Relaxed point defects in PbBr2 (Pca21)

Each is one defect in a periodic cell, named by the atoms that it adds and removes. Nearby atoms may have rearranged, and its site needn't be the most stable one. Unless it was free, the lattice is the bulk crystal's, which may come from another functional.

Se in place of one Br atom (Br31Pb16Se, charge -1), loosely relaxed in r2SCAN:
48
Lattice="-7.6742 7.2486 -7.3154 -7.6742 7.2486 7.3154 7.6742 7.2486 -7.3154" pbc="T T T"
Br -0.916 13.887 -13.753
Br 1.922 11.31 -11.098
Br -3.007 13.849 -10.012
Pb -4.268 9.172 -9.084
Pb 3.403 9.27 -9.087
Pb -0.496 12.508 -9.11
Pb -4.238 16.453 -9.092
Br -1.933 10.418 -7.447
Br -5.768 11.272 -7.414
Br 1.887 11.309 -7.448
Br -5.763 18.543 -7.434
Br -0.893 13.891 -6.468
Br -4.715 7.864 -6.368
Br 2.965 7.912 -6.397
Br -8.546 13.873 -6.395
Br -4.732 15.128 -6.398
Br -0.873 6.627 -6.349
Pb -3.374 12.503 -5.457
Pb -7.28 9.227 -5.443
Pb 0.413 9.29 -5.429
Pb -7.281 16.513 -5.418
Br -9.581 10.399 -3.769
Br -1.876 10.489 -3.792
Br -5.757 11.315 -3.806
Br 1.951 11.308 -3.778
Br -9.619 17.649 -3.803
Br 1.924 4.045 -3.716
Br -2.929 6.604 -2.763
Br -10.617 13.869 -2.756
Br -2.956 13.875 -2.759
Br -6.817 7.884 -2.73
Br 0.885 7.889 -2.75
Br -6.767 15.137 -2.721
Pb -0.452 5.235 -1.782
Pb -4.367 9.402 -1.676
Pb -0.374 12.558 -1.748
Pb -7.873 12.421 -1.638
Br -1.926 3.193 -0.116
Br -9.592 10.413 -0.119
Br -1.889 10.414 -0.141
Se -5.764 11.25 -0.082
Br -4.7 7.859 0.949
Pb -7.162 9.407 1.724
Pb -3.593 12.389 1.712
Pb -3.383 5.265 1.969
Pb -11.067 12.498 1.954
Br -9.554 10.421 3.537
Br -6.799 7.903 4.645

Se in place of one Br atom (Br31Pb16Se, charge +1), loosely relaxed in r2SCAN:
48
Lattice="-7.6742 7.2486 -7.3154 -7.6742 7.2486 7.3154 7.6742 7.2486 -7.3154" pbc="T T T"
Br -0.617 14.01 -13.761
Br 1.895 11.312 -11.08
Br -2.919 13.857 -10.054
Pb -0.398 12.38 -9.157
Pb 3.401 9.23 -9.05
Pb -4.269 16.449 -9.02
Pb -4.156 9.113 -8.848
Br -1.845 10.366 -7.407
Br -5.747 11.319 -7.392
Br 1.914 11.299 -7.42
Br -5.732 18.554 -7.423
Br -0.995 6.662 -6.401
Br 2.994 7.914 -6.397
Br -0.912 13.656 -6.374
Br -8.641 13.903 -6.34
Br -4.73 15.109 -6.329
Br -4.664 7.923 -6.223
Pb 4.613 5.469 -5.492
Pb 0.393 9.212 -5.39
Pb -3.444 12.482 -5.351
Pb -7.272 16.521 -5.377
Pb -7.259 9.295 -5.277
Br 1.894 11.268 -3.754
Br -9.668 17.69 -3.765
Br -9.64 10.43 -3.735
Br -1.882 10.424 -3.733
Br -5.708 11.439 -3.456
Br 0.94 7.77 -2.762
Br -2.844 13.929 -2.791
Br -2.981 6.489 -2.66
Br -6.769 7.869 -2.687
Br -10.844 13.839 -2.697
Br -6.849 15.187 -2.667
Pb -0.331 12.476 -1.871
Pb -8.231 12.574 -1.71
Pb -0.517 5.287 -1.582
Pb -4.204 9.12 -1.594
Se -5.657 11.537 -0.634
Br -9.586 10.378 -0.063
Br -1.837 10.515 -0.09
Br -1.948 3.189 -0.033
Br -4.793 7.89 0.98
Pb -3.496 5.194 1.894
Pb -7.534 8.947 1.905
Br -5.895 11.543 1.868
Pb -11.077 12.427 1.924
Br -9.523 10.447 3.599
Br -6.781 8.015 4.624

Se in place of one Br atom (Br31Pb16Se, charge +3), loosely relaxed in r2SCAN:
48
Lattice="-7.6742 7.2486 -7.3154 -7.6742 7.2486 7.3154 7.6742 7.2486 -7.3154" pbc="T T T"
Br -0.536 13.897 -13.763
Br 1.953 11.237 -11.125
Br -2.884 13.817 -10.071
Pb -0.314 12.378 -9.316
Pb 3.398 9.263 -9.055
Pb -3.981 9.148 -9.009
Pb -4.224 16.4 -9
Br -5.642 11.375 -7.699
Br -1.642 10.19 -7.571
Br -5.716 18.527 -7.457
Br 2.012 11.319 -7.44
Br -0.881 13.529 -6.629
Br 2.954 7.782 -6.474
Br -4.469 8.074 -6.28
Br -4.627 15.105 -6.326
Br -0.721 6.353 -6.156
Pb -3.452 12.365 -5.686
Pb 0.517 9.222 -5.414
Pb -7.122 9.294 -5.441
Pb -7.231 16.464 -5.429
Br 1.957 4.657 -4.067
Br -1.9 10.429 -3.885
Br -9.608 17.642 -3.891
Br 1.967 11.212 -3.769
Br -9.464 10.408 -3.715
Br -5.693 11.469 -3.707
Br -2.095 3.517 -3.52
Br -2.628 14.073 -3.142
Br -6.69 7.835 -2.92
Br -3.006 6.755 -2.726
Br -6.854 15.144 -2.745
Br 0.837 7.985 -2.542
Br -10.649 13.678 -2.532
Pb -4.097 9.346 -2.128
Pb -8.123 12.536 -1.879
Pb -0.269 12.431 -1.822
Pb -0.496 5.465 -1.573
Br -2.016 10.521 -0.244
Br -9.517 10.368 -0.063
Br -1.91 3.137 -0.001
Br -5.629 9.101 0.876
Br -1.067 6.708 1.012
Se -6.897 11.206 1.294
Pb -11.229 12.536 1.842
Pb -3.013 12.693 1.803
Pb -3.339 4.926 1.914
Pb -8.383 8.545 2.517
Br -6.628 7.864 4.755

Se in place of one Br atom (Br31Pb16Se, atomic moments summing to 0.7 μB), relaxed in r2SCAN:
48
Lattice="-7.6742 7.2486 -7.3154 -7.6742 7.2486 7.3154 7.6742 7.2486 -7.3154" pbc="T T T"
Br -0.807 13.931 -13.773
Br 1.917 11.294 -11.093
Br -2.973 13.837 -10.092
Pb -4.241 9.203 -9.124
Pb 3.41 9.251 -9.066
Pb -0.464 12.445 -9.135
Pb -4.269 16.438 -9.098
Br -1.943 10.401 -7.466
Br -5.757 11.309 -7.499
Br 1.9 11.304 -7.441
Br -5.741 18.53 -7.44
Br -4.719 7.875 -6.46
Br 2.982 7.918 -6.382
Br -0.922 13.806 -6.437
Br -8.56 13.868 -6.424
Br -4.72 15.111 -6.408
Br -0.888 6.616 -6.318
Pb -7.227 9.253 -5.389
Pb 0.404 9.285 -5.434
Pb -3.423 12.47 -5.406
Pb -7.249 16.493 -5.433
Br 1.876 4.119 -4.093
Br -9.551 10.425 -3.751
Br -1.881 10.462 -3.777
Br 1.951 11.291 -3.778
Br -9.597 17.665 -3.821
Br -5.718 11.322 -3.641
Br -2.922 13.874 -2.75
Br -2.96 6.585 -2.726
Br -6.77 7.858 -2.724
Br 0.869 7.887 -2.742
Br -10.637 13.853 -2.712
Br -6.781 15.137 -2.707
Pb -0.462 5.253 -1.777
Pb -0.336 12.535 -1.824
Pb -4.271 9.228 -1.58
Pb -8.031 12.513 -1.637
Br -1.921 3.202 -0.109
Br -9.637 10.427 -0.111
Br -1.827 10.432 -0.149
Se -5.712 11.342 -0.097
Br -4.734 7.834 0.974
Pb -3.365 12.519 1.747
Pb -7.36 9.208 1.753
Pb -3.368 5.215 1.933
Pb -11.106 12.49 1.919
Br -9.576 10.426 3.529
Br -6.79 7.915 4.511

Se in place of one Br atom (Br31Pb16Se, charge +2, atomic moments summing to 0.7 μB), relaxed in r2SCAN:
48
Lattice="-7.6742 7.2486 -7.3154 -7.6742 7.2486 7.3154 7.6742 7.2486 -7.3154" pbc="T T T"
Br -0.643 13.95 -13.678
Br 1.918 11.245 -11.067
Br -2.871 13.883 -9.873
Pb 3.435 9.215 -9.05
Pb -0.349 12.375 -9.138
Pb -4.284 16.462 -8.971
Pb -4.148 9.156 -8.758
Br -1.813 10.38 -7.382
Br -5.728 11.34 -7.395
Br 1.954 11.281 -7.408
Br -5.816 18.518 -7.396
Br -1.059 6.709 -6.395
Br 3.001 7.872 -6.422
Br -0.826 13.632 -6.325
Br -4.714 15.124 -6.293
Br -4.679 7.92 -6.189
Pb 0.437 9.228 -5.352
Pb -3.381 12.488 -5.404
Pb -7.281 16.507 -5.369
Pb 4.613 5.517 -5.302
Pb -7.293 9.277 -5.318
Br -1.861 10.405 -3.719
Br -9.559 10.538 -3.704
Br 1.922 11.278 -3.732
Br -9.638 17.698 -3.722
Br -5.719 11.473 -3.599
Br -2.85 13.914 -2.816
Br -3.003 6.417 -2.655
Br 0.963 7.752 -2.749
Br -6.785 7.889 -2.699
Br -6.878 15.144 -2.691
Br -10.822 13.821 -2.614
Pb -0.388 12.467 -1.855
Pb -4.166 8.972 -1.714
Pb -8.363 12.679 -1.684
Pb -0.485 5.286 -1.57
Se -5.63 11.596 -0.948
Br -2.1 10.683 -0.077
Br -1.954 3.172 -0.017
Br -9.556 10.392 -0.047
Br -1.004 6.677 0.937
Br -4.802 7.884 0.911
Br -5.92 11.568 1.535
Pb -3.509 5.169 1.846
Pb -11.102 12.362 1.906
Pb -7.509 8.915 1.965
Br -9.504 10.453 3.614
Br -6.727 7.976 4.644
